Relaxed surfaces of SrNi2V2O8 (R-3)

Miller indices refer to the conventional cell with roughly a = 5.0 Å, c = 21.2 Å. A slab's termination, or an adsorbate's site, needn't be the most stable one. Unless it was free, the lattice is the bulk crystal's, which may come from another functional.

A (0001) slab (8 Ni, 32 O, 4 Sr and 8 V atoms), relaxed in r2SCAN+U:
52
Lattice="4.9989 0 0 0 8.6584 0 0 0 29.7269" pbc="T T F"
O 2.458 1.04 7.897
O 0.073 6.19 7.891
Sr 4.994 8.605 8.102
V 2.49 1.42 9.542
V 0.007 5.797 9.512
O 4.153 1.368 10.049
O 1.686 2.854 10.006
O 4.164 4.362 9.999
O 1.61 5.786 10.147
O 1.603 0.074 10.2
O 4.226 7.249 10.155
Ni 4.997 2.901 11.16
Ni 2.504 4.336 11.227
Ni 2.495 7.218 11.263
Ni 4.985 0 11.457
O 3.358 2.855 12.37
O 0.797 4.291 12.413
O 3.348 5.805 12.443
O 0.808 1.538 12.501
O 0.895 7.184 12.542
O 3.257 8.643 12.527
V 2.484 1.485 12.977
V 0.009 5.738 12.954
O 2.516 1.565 14.628
O 4.991 5.673 14.607
Sr 2.486 7.174 14.841
Sr 0.017 2.933 14.896
O 2.511 4.434 15.127
O 4.986 8.541 15.107
V 2.495 4.369 16.781
V 0.019 8.621 16.757
O 4.245 1.464 17.207
O 1.608 2.922 17.192
O 1.695 8.569 17.233
O 4.154 4.302 17.291
O 1.706 5.816 17.321
O 4.144 7.252 17.364
Ni 2.517 1.449 18.277
Ni 0.008 2.889 18.472
Ni 4.998 5.771 18.508
Ni 2.505 7.206 18.574
O 0.9 1.374 19.534
O 3.276 2.858 19.579
O 0.893 4.32 19.587
O 3.349 0.08 19.685
O 3.338 5.745 19.735
O 0.817 7.253 19.728
V 0.013 0.028 20.192
V 2.496 4.31 20.223
Sr 2.508 1.502 21.632
O 0.045 0.409 21.838
O 2.43 3.917 21.843

A (0001) slab (4 Ni, 16 O, 2 Sr and 4 V atoms), relaxed in r2SCAN+U:
26
Lattice="4.9989 0 0 -2.4995 4.3292 0 0 0 29.5578" pbc="T T F"
Ni 0 0 8.425
O 0.865 1.563 8.881
O -1.578 2.799 8.881
O 0.714 4.297 8.881
V 2.499 1.443 9.398
O 2.499 1.443 11.057
Sr 0 2.886 11.19
O 0 0 11.414
V 0 0 13.076
O -0.766 1.469 13.595
O 1.611 2.931 13.595
O -0.844 4.259 13.595
Ni 2.499 1.443 14.697
Ni 0 2.886 14.867
O 3.344 0.071 15.969
O 0.889 1.398 15.969
O 3.266 2.86 15.969
V 0 0 16.489
O 0 0 18.151
Sr 2.499 1.443 18.376
O 0 2.886 18.509
V 0 2.886 20.168
O 1.786 0.032 20.686
O 4.078 1.53 20.686
O 1.635 2.767 20.686
Ni 0 0 21.141
